Relaxed point defects in TaUC2 (R-3m)

Each is one defect in a periodic cell, named by the atoms that it adds and removes. Nearby atoms may have rearranged, and its site needn't be the most stable one. Unless it was free, the lattice is the bulk crystal's, which may come from another functional.

One C vacancy (C35Ta18U18, net moment 1.3 μB), relaxed in r2SCAN:
71
Lattice="9.7353 0 0 -4.8676 -8.431 0 -16.2255 -7.4942 -11.3501" pbc="T T T"
Ta -11.358 -10.304 -11.341
C -16.225 -14.986 -10.105
C -12.978 -14.99 -10.137
C -9.739 -14.99 -10.132
C -14.605 -12.18 -10.105
C -11.358 -12.211 -10.075
C -8.111 -12.179 -10.107
C -13.008 -9.352 -10.077
C -9.707 -9.351 -10.075
C -6.491 -9.364 -10.132
U -8.062 -8.4 -8.575
U -4.917 -8.402 -8.573
U -6.492 -5.68 -8.575
U -14.592 -14.058 -8.523
U -12.991 -11.249 -8.508
U -9.724 -11.248 -8.507
U -6.491 -11.229 -8.522
U -11.357 -8.418 -8.508
U -3.256 -5.626 -8.522
C -11.358 -10.304 -6.952
C -1.623 -4.684 -6.956
C -8.104 -10.298 -6.942
C -4.877 -10.299 -6.941
C -9.726 -7.488 -6.941
C -3.255 -7.489 -6.941
C -8.113 -4.695 -6.941
C -4.869 -4.695 -6.942
Ta -8.121 -12.173 -5.688
Ta -4.86 -12.174 -5.689
Ta -9.715 -9.356 -5.691
Ta -3.265 -9.356 -5.692
Ta -1.622 -6.566 -5.689
Ta -6.49 -3.771 -5.691
Ta -6.491 -9.476 -5.642
Ta -8.208 -6.502 -5.641
Ta -4.774 -6.502 -5.642
C -8.101 -8.425 -4.456
C -4.88 -8.424 -4.455
C -6.49 -5.634 -4.456
C -9.738 -11.24 -4.437
C -6.492 -11.232 -4.444
C -3.241 -11.24 -4.434
C -1.622 -8.435 -4.434
C -3.254 -5.623 -4.444
C 0.008 -5.625 -4.442
U -1.617 -10.307 -2.853
U -6.494 -7.492 -2.892
U -3.238 -7.5 -2.841
U -0.003 -7.505 -2.835
U -4.874 -4.67 -2.831
U -1.625 -4.682 -2.849
U 1.63 -4.676 -2.835
U -3.26 -1.875 -2.831
U 0.009 -1.877 -2.841
C -4.868 -6.552 -1.282
C -1.622 -6.558 -1.261
C 1.621 -6.557 -1.268
C 0.001 -3.747 -1.261
C -1.628 -0.939 -1.282
C 1.628 -0.94 -1.272
C -3.254 -3.742 -1.25
C 3.252 -3.741 -1.248
C 4.866 -0.946 -1.248
Ta -4.872 -8.429 -0.047
Ta -1.62 -8.43 -0.008
Ta 1.624 -8.427 -0.015
Ta -3.243 -5.62 -0.011
Ta 0 -5.62 -0.01
Ta 3.242 -5.624 -0.015
Ta -1.622 -2.813 -0.011
Ta 1.622 -2.813 -0.008
